Relaxed point defects in Ti20Ga7Sn8 (Cmcm)

Each is one defect in a periodic cell, named by the atoms that it adds and removes. Nearby atoms may have rearranged, and its site needn't be the most stable one. Unless it was free, the lattice is the bulk crystal's, which may come from another functional.

One interstitial N atom (Ga28NSn32Ti80), relaxed in r2SCAN with the lattice free:
141
Lattice="0 0.0024 -11.0171 0 -16.0854 0.0035 -13.8964 24.1245 16.5204" pbc="T T T"
Ti 0.001 -14.269 -9.767
Ga 0.001 -11.29 -9.638
Ti 0.001 -5.722 -9.641
Ga 0.001 -3.035 -9.588
Ti -2.174 -12.109 -8.285
Ga 0.001 -8.04 -8.268
Ti -2.189 -3.972 -8.233
Ga 0.001 -13.075 -6.917
Ti 0.001 -10.359 -6.895
Sn -2.654 -9.585 -6.884
Ti -1.762 -6.851 -6.893
Ga 0.001 -4.811 -6.892
Ti 0.001 -1.955 -6.87
Ga -2.594 -1.535 -6.904
Ti -1.567 0.893 -6.882
Ti -2.166 -12.134 -5.49
Ga 0.001 -8.041 -5.512
Ti -2.166 -3.948 -5.535
Ti -4.465 0.002 -5.514
Ti 0.001 -14.127 -4.155
Ga 0.001 -11.27 -4.133
Ti -1.762 -9.231 -4.132
Sn -2.654 -6.497 -4.141
Ti 0.001 -5.723 -4.129
Ti -5.077 -5.07 -4.131
Ga 0.001 -3.007 -4.108
Sn -4.091 -2.423 -4.135
Ti -1.567 -0.889 -4.146
Ga -2.594 1.539 -4.124
Ti -4.965 2.884 -4.13
Sn -4.239 5.553 -4.146
Ti -2.189 -12.11 -2.792
Ga 0.001 -8.042 -2.757
Ti -4.487 0.007 -2.765
Ti -4.648 8.045 -2.768
Ti -2.174 -3.973 -2.74
Ga 0.001 -13.047 -1.437
Ti 0.001 -10.36 -1.384
Sn -2.653 -9.588 -1.376
Ti -1.757 -6.842 -1.385
Sn -4.229 -5.544 -1.373
Ga 0.001 -4.792 -1.387
Ti -4.971 -2.884 -1.383
Ga -2.624 -1.557 -1.419
Sn -6.888 -0.899 -1.377
Ti -6.868 1.887 -1.386
Sn -4.071 2.416 -1.381
Ti -5.072 5.066 -1.391
Sn -7.003 7.138 -1.381
Ti -7.013 9.928 -1.391
Ti 0.001 -1.813 -1.258
Ti -1.497 0.85 -1.272
N 0.001 -16.085 -0.002
Ti -2.146 -12.149 0.015
Ga 0.001 -8.042 -0.004
Ti -2.146 -3.935 -0.023
Ti -9.245 0.001 -0.006
Ti -4.45 0.001 -0.006
Ga -6.948 4.024 -0.009
Ti -4.647 8.043 -0.007
Ga -6.948 12.062 -0.006
Ti -1.497 -0.849 1.26
Ti -1.757 -9.242 1.377
Sn -2.653 -6.497 1.369
Ti -5.072 -5.065 1.38
Sn -4.071 -2.415 1.37
Ti -6.868 -1.886 1.374
Sn -6.888 0.9 1.365
Ga -2.624 1.558 1.407
Ti -4.971 2.885 1.371
Ti -8.817 2.972 1.376
Sn -4.229 5.545 1.362
Sn -9.803 5.619 1.371
Ti -7.013 6.158 1.376
Sn -7.003 8.948 1.366
Ti -8.93 10.926 1.376
Sn -9.655 13.595 1.361
Ga -6.947 -4.021 2.75
Ti -9.246 0.002 2.742
Ga -6.947 4.021 2.748
Ti -9.408 8.049 2.741
Ti -4.487 -0.006 2.754
Ti -4.648 8.041 2.754
Sn -4.239 -5.552 4.134
Ti -4.965 -2.883 4.119
Sn -6.891 -0.906 4.13
Ti -6.882 1.884 4.119
Sn -4.091 2.424 4.124
Sn -9.666 2.497 4.133
Ti -5.077 5.071 4.119
Ti -8.924 5.158 4.124
Ga -11.271 6.485 4.088
Sn -7.007 7.142 4.13
Ti -7.026 9.928 4.121
Sn -9.824 10.458 4.125
Ti -8.823 13.108 4.116
Sn -11.241 14.539 4.127
Ti -12.137 17.285 4.118
Ti -12.397 8.892 4.235
Ga -6.946 -4.02 5.501
Ti -9.247 -0.001 5.503
Ga -6.946 4.018 5.504
Ti -9.444 8.042 5.501
Ti -4.649 8.042 5.501
Ti -11.748 11.978 5.519
Ti -11.748 20.192 5.48
Ti -12.397 7.192 6.767
Ti -6.882 -1.885 6.886
Sn -6.891 0.904 6.876
Ti -8.823 2.976 6.886
Sn -9.824 5.626 6.877
Ti -7.026 6.156 6.881
Sn -7.007 8.942 6.872
Ga -11.271 9.599 6.914
Ti -8.924 10.926 6.878
Sn -9.666 13.587 6.869
Ti -12.137 14.885 6.881
Sn -11.241 17.63 6.872
Ti -11.72 12.016 8.235
Ga -6.947 -4.023 8.258
Ti -9.246 -0.003 8.264
Ga -6.947 4.02 8.256
Ti -9.408 8.036 8.261
Ti -11.706 20.153 8.288
Sn -9.655 2.489 9.641
Ti -8.93 5.158 9.626
Ga -11.301 6.504 9.62
Ti -12.327 8.932 9.642
Sn -9.803 10.465 9.631
Ti -8.817 13.113 9.626
Sn -11.24 14.54 9.636
Ti -12.132 17.274 9.627
Ti -9.429 8.041 11.01
Ti -11.729 11.991 11.031
Ti -11.729 20.176 10.985
Ti -12.327 7.15 12.378
Ga -11.301 9.578 12.4
Ti -12.132 14.893 12.389
Sn -11.24 17.628 12.379
Ti -11.706 12.014 13.728
Ti -11.72 20.151 13.78
